Relaxed structures: P4/nmm BiOCl(001) on R-3m CdCN2(11-20)

4 cells of BiOCl(001) on 2 of CdCN2(11-20), with [110] along [1-10-1]; the film is strained by +3.3% and −5.0% in the plane and +1.8% along its normal. The learned potential PET-MAD placed the film on the substrate, for up to three pairs of terminations. DFT then relaxed up to 6 Å on each side of the interface, with the rest of the substrate held and the rest of the film rigid, and the same atoms of each slab alone.

The interface (24 Bi, 22 C, 22 Cd, 24 Cl, 44 N and 24 O atoms), relaxed in r2SCAN+rVV10:
160
Lattice="5.2726 0 0 0.5382 11.2854 0 0 0 53.76" pbc="T T F"
N 0.442 2.125 6.63
C 1.457 2.818 6.619
N 2.471 3.514 6.629
N 3.347 7.767 6.63
C 4.363 8.461 6.619
N 5.377 9.156 6.629
Cd 2.912 5.641 6.83
Cd 0.545 11.284 6.83
Cd 4.093 2.823 8.249
Cd 1.725 8.466 8.249
C 2.644 0.001 8.434
N 3.726 0.571 8.444
C 0.277 5.644 8.434
N 1.359 6.213 8.444
N 4.466 5.076 8.451
N 2.099 10.719 8.451
N 0.326 2.33 10.121
C 1.452 2.821 10.126
N 2.578 3.315 10.121
N 3.232 7.972 10.121
C 4.358 8.464 10.126
N 5.483 8.958 10.121
Cd 0.002 0.001 10.177
Cd 2.908 5.643 10.177
C 2.636 0 11.892
N 3.77 0.476 11.892
Cd 4.089 2.821 11.892
N 4.407 5.167 11.892
C 0.269 5.643 11.892
N 1.403 6.119 11.892
Cd 1.722 8.464 11.892
N 2.04 10.81 11.892
Cd 0 0 13.659
N 0.319 2.346 13.659
C 1.453 2.821 13.659
N 2.587 3.297 13.659
Cd 2.905 5.643 13.659
N 3.224 7.988 13.659
C 4.358 8.464 13.659
N 5.492 8.94 13.659
C 2.636 0 15.425
N 3.77 0.476 15.425
Cd 4.089 2.821 15.425
N 4.407 5.167 15.425
C 0.269 5.643 15.425
N 1.403 6.119 15.425
Cd 1.722 8.464 15.425
N 2.04 10.81 15.425
Cd 0 0 17.191
N 0.319 2.346 17.191
C 1.453 2.821 17.191
N 2.587 3.297 17.191
Cd 2.905 5.643 17.191
N 3.224 7.988 17.191
C 4.358 8.464 17.191
N 5.492 8.94 17.191
C 2.636 0 18.958
N 3.77 0.476 18.958
Cd 4.089 2.821 18.958
N 4.407 5.167 18.958
C 0.269 5.643 18.958
N 1.403 6.119 18.958
Cd 1.722 8.464 18.958
N 2.04 10.81 18.958
Cd 0.003 0.004 20.68
N 0.319 2.346 20.712
C 1.449 2.823 20.718
N 2.584 3.301 20.73
Cd 2.902 5.637 20.691
N 3.231 7.974 20.716
C 4.362 8.459 20.71
N 5.489 8.945 20.709
N 3.761 0.516 22.435
N 1.364 6.162 22.447
N 2.082 10.762 22.413
C 3.191 11.281 22.424
N 4.418 5.123 22.463
C 5.527 5.643 22.457
Cd 1.766 8.456 22.529
Cd 4.049 2.828 22.556
N 0.358 2.157 24.135
Cd 2.867 5.647 24.114
C 4.444 8.443 24.146
N 5.47 9.123 24.134
Cd 0.578 11.279 24.072
C 1.381 2.837 24.174
N 2.407 3.509 24.189
N 3.419 7.77 24.151
Cl 1.553 6.232 26.819
Cl 1.286 0.51 26.859
Cl 4.127 3.51 26.944
Cl 4.307 9.144 27.063
Bi 3.931 0.619 28.322
Bi 1.426 3.464 28.27
Bi 4.199 6.272 28.306
Bi 1.7 9.107 28.299
O 5.329 2.037 29.523
O 2.817 4.874 29.526
O 5.584 7.663 29.545
O 2.681 2.038 29.587
O 5.465 4.858 29.569
O 2.939 7.675 29.596
O 3.071 10.517 29.555
O 5.717 10.515 29.603
Bi 1.296 0.642 30.842
Bi 4.065 3.447 30.806
Bi 1.565 6.274 30.833
Bi 4.33 9.084 30.827
Cl 3.929 0.628 32.184
Cl 1.427 3.449 32.184
Cl 4.198 6.271 32.184
Cl 1.696 9.092 32.184
Cl 1.286 0.627 34.41
Cl 4.057 3.448 34.41
Cl 1.555 6.269 34.41
Cl 4.326 9.091 34.41
Bi 3.923 0.628 35.768
Bi 1.421 3.45 35.768
Bi 4.192 6.271 35.768
Bi 1.69 9.092 35.768
O 5.31 2.038 37.015
O 2.808 4.86 37.015
O 5.579 7.681 37.015
O 3.077 10.502 37.015
O 2.673 2.038 37.063
O 5.444 4.859 37.063
O 2.942 7.68 37.063
O 5.713 10.502 37.063
Bi 1.292 0.63 38.311
Bi 4.063 3.451 38.311
Bi 1.561 6.273 38.311
Bi 4.332 9.094 38.311
Cl 3.929 0.628 39.671
Cl 1.427 3.449 39.671
Cl 4.198 6.271 39.671
Cl 1.696 9.092 39.671
Cl 1.286 0.627 41.897
Cl 4.057 3.448 41.897
Cl 1.555 6.269 41.897
Cl 4.326 9.091 41.897
Bi 3.918 0.631 43.265
Bi 1.416 3.453 43.265
Bi 4.187 6.274 43.265
Bi 1.685 9.095 43.265
O 5.304 2.042 44.502
O 2.803 4.863 44.502
O 5.573 7.684 44.502
O 3.072 10.506 44.502
O 2.668 2.039 44.553
O 5.439 4.86 44.553
O 2.938 7.681 44.553
O 5.708 10.503 44.553
Bi 1.284 0.63 45.795
Bi 4.055 3.451 45.795
Bi 1.553 6.272 45.795
Bi 4.324 9.094 45.795
Cl 3.922 0.628 47.193
Cl 1.42 3.449 47.193
Cl 4.191 6.271 47.193
Cl 1.689 9.092 47.193

The strained slab of P4/nmm BiOCl(001) alone (24 Bi, 24 Cl and 24 O atoms), relaxed in r2SCAN+rVV10:
72
Lattice="5.2726 0 0 0.5382 11.2854 0 0 0 33.6" pbc="T T F"
Cl 1.288 0.625 6.649
Cl 4.059 3.451 6.652
Cl 1.559 6.271 6.652
Cl 4.328 9.092 6.651
Bi 3.923 0.628 8.048
Bi 1.422 3.449 8.047
Bi 4.192 6.271 8.048
Bi 1.69 9.091 8.049
O 2.67 2.038 9.341
O 5.307 2.041 9.287
O 2.805 4.861 9.288
O 5.441 4.859 9.34
O 2.939 7.68 9.34
O 5.576 7.681 9.289
O 3.074 10.503 9.289
O 5.71 10.501 9.341
Bi 1.282 0.632 10.576
Bi 4.054 3.452 10.576
Bi 1.553 6.274 10.576
Bi 4.323 9.095 10.576
Cl 3.923 0.624 11.942
Cl 1.421 3.446 11.942
Cl 4.192 6.267 11.942
Cl 1.69 9.088 11.942
Cl 1.28 0.623 14.168
Cl 4.051 3.444 14.168
Cl 1.549 6.265 14.168
Cl 4.32 9.087 14.168
Bi 3.917 0.624 15.526
Bi 1.416 3.446 15.526
Bi 4.186 6.267 15.526
Bi 1.685 9.088 15.526
O 2.668 2.034 16.822
O 5.304 2.034 16.773
O 2.802 4.856 16.773
O 5.438 4.855 16.822
O 2.937 7.676 16.822
O 5.573 7.677 16.773
O 3.071 10.498 16.773
O 5.707 10.498 16.822
Bi 1.286 0.626 18.069
Bi 4.057 3.447 18.069
Bi 1.556 6.269 18.069
Bi 4.326 9.09 18.069
Cl 3.923 0.624 19.429
Cl 1.421 3.446 19.429
Cl 4.192 6.267 19.429
Cl 1.69 9.088 19.429
Cl 1.28 0.623 21.655
Cl 4.051 3.444 21.655
Cl 1.549 6.265 21.655
Cl 4.32 9.087 21.655
Bi 3.912 0.627 23.024
Bi 1.411 3.449 23.024
Bi 4.181 6.27 23.024
Bi 1.68 9.091 23.024
O 2.663 2.035 24.311
O 5.299 2.038 24.26
O 2.797 4.859 24.26
O 5.434 4.856 24.311
O 2.932 7.677 24.311
O 5.568 7.68 24.26
O 3.066 10.502 24.26
O 5.703 10.499 24.311
Bi 1.278 0.626 25.553
Bi 4.049 3.447 25.553
Bi 1.547 6.269 25.553
Bi 4.318 9.09 25.553
Cl 3.916 0.624 26.951
Cl 1.414 3.446 26.951
Cl 4.185 6.267 26.951
Cl 1.683 9.088 26.951
